Relaxed structures from a DFT study of an O vacancy holding one H in amorphous In-Ga oxide (In:Ga = 1:5)

They can include metastable forms and reference structures, such as a clean host or a free molecule. Learned potentials proposed many of the starting structures, and made any amorphous part.

A periodic cell (Ga60HIn12O107, charge +1), relaxed in r2SCAN:
180
Lattice="12.9607 0 0 0 12.9607 0 0 0 12.9607" pbc="T T T"
Ga 5.62 0.924 0.175
O 0.187 2.317 0.224
O 3.441 5.13 0.296
O 4.849 12.139 0.269
Ga 12.116 3.888 0.453
O 10.547 9.855 0.5
O 5.197 9.718 0.672
O 7.787 10.658 0.924
O 0.711 4.962 1.031
Ga 4.718 6.411 0.961
O 10.841 6.7 0.97
Ga 11.367 11.809 0.98
Ga 8.557 12.577 1.021
O 7.981 7.314 1.115
O 3.39 7.766 1.07
Ga 3.052 12.292 1.059
O 5.356 2.592 1.196
Ga 9.586 2.795 1.194
O 8.183 4.018 1.197
In 12.059 8.602 1.344
O 2.752 2.797 1.357
O 0.996 7.938 1.369
Ga 6.112 11.165 1.525
Ga 0.375 1.432 1.833
O 2.637 10.611 1.825
O 6.781 12.947 1.808
O 8.801 1.349 1.879
H 5.621 7.68 1.883
O 12.55 10.653 1.914
O 1.534 0.014 1.97
O 10.895 3.945 2.005
O 11.764 0.506 2.087
Ga 6.613 3.722 2.097
O 5.919 5.382 2.053
Ga 4.071 9.344 2.135
Ga 1.751 4.089 2.239
In 9.285 9.665 2.311
O 9.844 11.73 2.251
Ga 10.306 5.771 2.445
Ga 3.991 2.063 2.478
O 4.064 0.256 2.567
Ga 1.072 11.288 2.705
Ga 7.113 7.104 2.818
Ga 2.03 7.291 2.773
O 0.574 2.885 3.07
O 2.71 5.458 3.071
O 10.931 8.486 3.144
O 5.23 10.693 3.081
Ga 7.487 0.977 3.315
O 7.666 8.946 3.326
O 8.752 6.058 3.486
O 3.367 8.394 3.535
O 6.763 2.716 3.639
O 11.641 5.737 3.713
In 10.767 0.02 3.825
Ga 4.752 12.209 4.022
O 3.971 2.846 4.111
O 0.83 7.366 4.169
In 11.896 3.661 4.257
O 5.92 7.146 4.292
O 8.902 0.688 4.405
Ga 11.827 7.466 4.486
O 0.746 11.422 4.5
O 6.241 0.199 4.656
Ga 3.587 5.09 4.66
O 9.905 3.796 4.974
Ga 7.106 9.413 5.022
O 11.506 1.568 5.145
Ga 9.447 5.548 5.209
Ga 4.091 8.269 5.232
O 10.85 11.38 5.183
Ga 5.934 2.995 5.309
O 3.76 11.909 5.473
O 5.254 4.75 5.552
Ga 12.421 10.515 5.585
O 7.887 10.951 5.641
Ga 3.123 2.381 5.748
O 5.384 9.491 5.716
O 2.469 4.088 5.803
O 3.429 6.585 5.763
Ga 6.663 6.593 5.828
O 12.504 8.712 5.823
O 10.64 6.789 5.892
Ga 1.357 7.855 5.911
In 9.275 1.981 5.972
O 7.88 8.022 5.994
O 12.759 3.772 6.223
O 2.666 9.087 6.231
In 1.872 12.205 6.201
Ga 7.024 12.499 6.252
O 7.97 5.424 6.378
O 4.793 2.083 6.505
O 7.368 2.73 6.513
O 1.977 1.301 6.599
Ga 9.572 11.453 6.576
Ga 12.119 2.167 6.831
O 0.629 6.462 6.901
O 8.627 0.088 6.977
Ga 1.247 4.727 7.102
O 0.318 11.096 7.113
In 4.378 10.612 7.224
Ga 4.426 5.57 7.28
O 5.626 6.951 7.317
O 9.8 9.685 7.291
O 10.459 2.374 7.636
Ga 8.675 8.308 7.584
Ga 7.491 4.181 7.656
In 11.682 7.02 7.708
O 5.867 12.142 7.68
O 12.918 0.994 7.997
O 10.859 11.77 8.029
O 2.711 11.524 8.082
O 5.705 4.269 8.249
O 2.93 5.24 8.231
Ga 5.063 2.508 8.293
Ga 1.615 1.734 8.553
O 1.006 3.594 8.641
O 9.64 7.072 8.569
Ga 1.301 10.424 8.556
O 12.12 8.823 8.776
O 7.422 9.023 8.76
O 4.674 9.301 8.823
Ga 10.839 10.09 8.77
Ga 5.924 7.868 8.939
O 3.369 2.432 8.962
O 8.8 4.231 8.967
Ga 12.127 12.643 8.975
O 1.788 8.797 9.266
O 6.178 1.612 9.444
Ga 10.051 2.783 9.362
Ga 6.138 12.686 9.442
O 12.45 6.09 9.471
Ga 2.841 4.118 9.697
Ga 8.736 5.97 9.723
O 6.963 6.403 9.747
O 0.251 11.352 9.856
O 4.513 6.986 9.959
Ga 3.459 8.512 9.982
O 7.76 11.968 10.057
O 10.97 0.355 10.231
O 1.586 0.916 10.207
O 11.68 2.99 10.173
Ga 12.837 4.415 10.152
O 8.823 1.795 10.307
Ga 7.833 10.045 10.273
O 9.884 10.39 10.327
In 0.206 7.956 10.417
O 4.609 12.263 10.476
Ga 5.555 5.557 10.755
Ga 9.21 12.938 10.785
Ga 7.181 2.433 10.896
O 4.269 4.188 10.929
Ga 3.139 0.428 10.986
O 1.57 4.29 11.063
O 6.211 9.924 11.221
O 6.856 4.156 11.428
O 9.316 5.757 11.455
O 8.43 8.658 11.501
O 11.404 7.968 11.581
O 3.375 9.453 11.596
O 1.72 7.112 11.67
Ga 4.68 10.78 11.749
Ga 0.739 11.361 11.696
In 11.876 1.393 11.771
Ga 10.118 9.268 11.78
O 12.204 5.055 11.945
O 7.074 1.092 12.14
Ga 10.911 6.305 12.136
O 0.647 9.578 12.117
O 4.043 1.594 12.171
O 2.398 12.128 12.221
O 5.88 6.567 12.402
Ga 1.69 5.485 12.488
O 12.44 12.401 12.533
O 9.678 12.616 12.556
O 10.595 2.803 12.672
Ga 3.869 3.386 12.685
In 7.748 5.566 12.834
Ga 2.095 8.569 12.823
In 6.839 8.645 12.852

A periodic cell (Ga60HIn12O107, charge +1), relaxed in HSE06:
180
Lattice="12.9607 0 0 0 12.9607 0 0 0 12.9607" pbc="T T T"
Ga 5.601 0.973 0.182
O 12.938 2.223 0.257
O 3.232 5.014 0.271
O 4.868 12.18 0.258
Ga 12.016 3.851 0.452
O 5.273 9.796 0.571
O 10.643 9.838 0.554
Ga 4.547 6.221 0.834
O 7.886 10.789 0.943
O 10.852 6.739 0.965
O 3.517 7.736 1.001
Ga 8.644 12.626 1.014
O 0.597 4.89 1.058
O 7.875 7.236 1.088
Ga 3.099 12.217 1.056
O 5.23 2.598 1.204
Ga 9.456 2.892 1.241
O 7.99 4.017 1.218
Ga 11.581 11.727 1.192
O 2.592 2.688 1.336
O 1.072 7.85 1.359
In 12.134 8.541 1.381
Ga 6.177 11.234 1.478
O 6.808 0.074 1.77
Ga 0.453 1.415 1.85
O 8.889 1.357 1.941
O 2.774 10.554 1.866
O 1.579 12.91 1.949
O 10.799 4.005 2.005
O 12.711 10.526 2.023
Ga 6.411 3.777 2.113
O 5.658 5.41 2.069
H 5.694 8.043 2.102
Ga 4.303 9.209 2.132
O 11.908 0.411 2.213
Ga 1.705 4.07 2.229
O 9.952 11.759 2.246
In 9.359 9.73 2.314
Ga 3.879 2.018 2.457
Ga 10.331 5.835 2.461
O 4.075 0.231 2.59
Ga 7.161 7.224 2.846
Ga 2.033 7.281 2.827
Ga 1.239 11.221 2.77
O 5.352 10.696 3.04
O 0.535 2.877 3.087
O 2.646 5.441 3.067
O 10.955 8.471 3.14
Ga 7.483 1.01 3.306
O 7.802 8.984 3.362
O 8.779 6.113 3.486
O 3.385 8.37 3.509
O 6.693 2.733 3.621
O 11.655 5.756 3.731
In 10.759 0.08 3.87
O 3.802 2.895 4.037
Ga 4.805 12.175 4.002
O 0.82 7.405 4.19
In 11.893 3.687 4.272
O 5.995 7.147 4.298
O 8.889 0.73 4.424
Ga 11.829 7.491 4.515
O 0.83 11.415 4.537
O 6.278 0.179 4.645
Ga 3.588 5.031 4.614
O 9.911 3.825 4.975
Ga 7.155 9.43 5.035
O 11.486 1.608 5.176
Ga 9.461 5.577 5.203
Ga 4.101 8.245 5.205
O 10.891 11.429 5.209
Ga 5.992 3.017 5.329
O 3.804 11.854 5.444
O 5.255 4.723 5.513
Ga 12.463 10.566 5.607
Ga 3.122 2.394 5.729
O 3.48 6.549 5.709
O 5.412 9.46 5.68
O 7.934 10.957 5.659
O 12.509 8.763 5.825
O 2.512 4.107 5.868
Ga 6.692 6.624 5.851
O 10.66 6.802 5.913
Ga 1.328 7.903 5.928
In 9.297 2.01 5.985
O 7.906 8.044 6.024
O 12.782 3.792 6.208
O 2.7 9.053 6.218
In 1.943 12.196 6.208
Ga 7.067 12.503 6.239
O 4.811 2.072 6.434
O 7.979 5.43 6.359
O 7.396 2.746 6.53
O 2.002 1.283 6.572
Ga 9.617 11.473 6.608
Ga 12.125 2.209 6.85
O 0.62 6.492 6.9
O 8.66 0.098 6.981
Ga 1.25 4.762 7.105
O 0.372 11.124 7.132
Ga 4.391 5.576 7.223
In 4.416 10.584 7.183
O 5.637 6.92 7.325
O 9.818 9.718 7.335
O 10.464 2.435 7.633
Ga 8.71 8.33 7.603
O 5.891 12.118 7.646
Ga 7.49 4.215 7.653
In 11.683 7.007 7.741
O 12.921 1.035 8.005
O 2.772 11.499 8.066
O 10.914 11.778 8.059
Ga 5.058 2.511 8.231
O 5.701 4.267 8.214
O 2.909 5.324 8.236
Ga 1.65 1.743 8.509
O 0.982 3.606 8.619
O 9.649 7.069 8.575
Ga 1.333 10.476 8.591
O 3.353 2.545 8.829
O 12.115 8.806 8.794
O 7.453 8.998 8.781
O 4.685 9.278 8.772
Ga 10.873 10.108 8.806
Ga 5.937 7.864 8.934
O 8.79 4.269 8.957
Ga 12.152 12.695 9.015
O 1.788 8.83 9.279
O 6.107 1.577 9.407
Ga 10.028 2.823 9.354
Ga 6.111 12.649 9.411
O 12.46 6.07 9.477
Ga 2.809 4.161 9.662
Ga 8.736 5.984 9.733
O 6.967 6.423 9.773
Ga 3.473 8.52 9.943
O 0.252 11.367 9.889
O 4.522 6.994 9.952
O 7.729 11.937 10.046
O 1.714 0.83 10.081
Ga 12.803 4.361 10.122
O 10.938 0.37 10.229
O 8.75 1.803 10.192
O 11.59 3.018 10.232
Ga 7.862 10.015 10.292
In 0.216 7.952 10.413
O 9.89 10.378 10.353
O 4.637 12.187 10.487
Ga 9.141 0.011 10.687
Ga 5.532 5.535 10.704
Ga 7.123 2.432 10.828
O 4.221 4.195 10.912
Ga 3.164 0.33 10.981
O 1.532 4.223 11.047
O 6.209 9.818 11.148
O 6.844 4.164 11.34
O 9.306 5.779 11.472
O 11.402 7.97 11.555
O 8.457 8.7 11.593
O 3.397 9.413 11.579
O 1.674 7.066 11.675
Ga 0.725 11.325 11.735
Ga 10.156 9.292 11.832
Ga 4.731 10.715 11.762
In 11.517 1.249 11.991
O 12.222 5.073 11.964
O 7.015 1.16 12.109
O 4 1.571 12.133
Ga 10.912 6.321 12.135
O 0.683 9.54 12.15
O 2.385 12.087 12.23
O 5.813 6.491 12.402
Ga 1.453 5.439 12.46
O 9.634 12.874 12.47
Ga 3.682 3.325 12.591
O 12.374 12.295 12.591
O 10.433 2.902 12.69
In 7.708 5.514 12.788
Ga 2.149 8.512 12.81
In 6.774 8.546 12.797
